Relaxed crystal structures

SrSm2O4 (Fd-3m), relaxed in r2SCAN:
{"group": "Fd-3m", "origin": 2, "cell": {"a": 10.013}, "sites": [["Sr", "8a", 0.125, 0.125, 0.125], ["Sm", "16d", 0.5, 0.5, 0.5], ["O", "32e", 0.2654, 0.2654, 0.2654]]}

Tb2MgSe4 (Fd-3m), relaxed in r2SCAN:
{"group": "Fd-3m", "origin": 2, "cell": {"a": 11.653}, "sites": [["Tb", "16c", 0, 0, 0], ["Mg", "8b", 0.375, 0.375, 0.375], ["Se", "32e", 0.246, 0.246, 0.246]]}

CdRh2O4 (Fd-3m), relaxed in r2SCAN:
{"group": "Fd-3m", "origin": 2, "cell": {"a": 8.796}, "sites": [["Cd", "8a", 0.125, 0.125, 0.125], ["Rh", "16d", 0.5, 0.5, 0.5], ["O", "32e", 0.2679, 0.2679, 0.2679]]}

CdRh2O4 (Fd-3m), relaxed in HSEsol:
{"group": "Fd-3m", "origin": 2, "cell": {"a": 8.68}, "sites": [["Cd", "8a", 0.125, 0.125, 0.125], ["Rh", "16d", 0.5, 0.5, 0.5], ["O", "32e", 0.268, 0.268, 0.268]]}
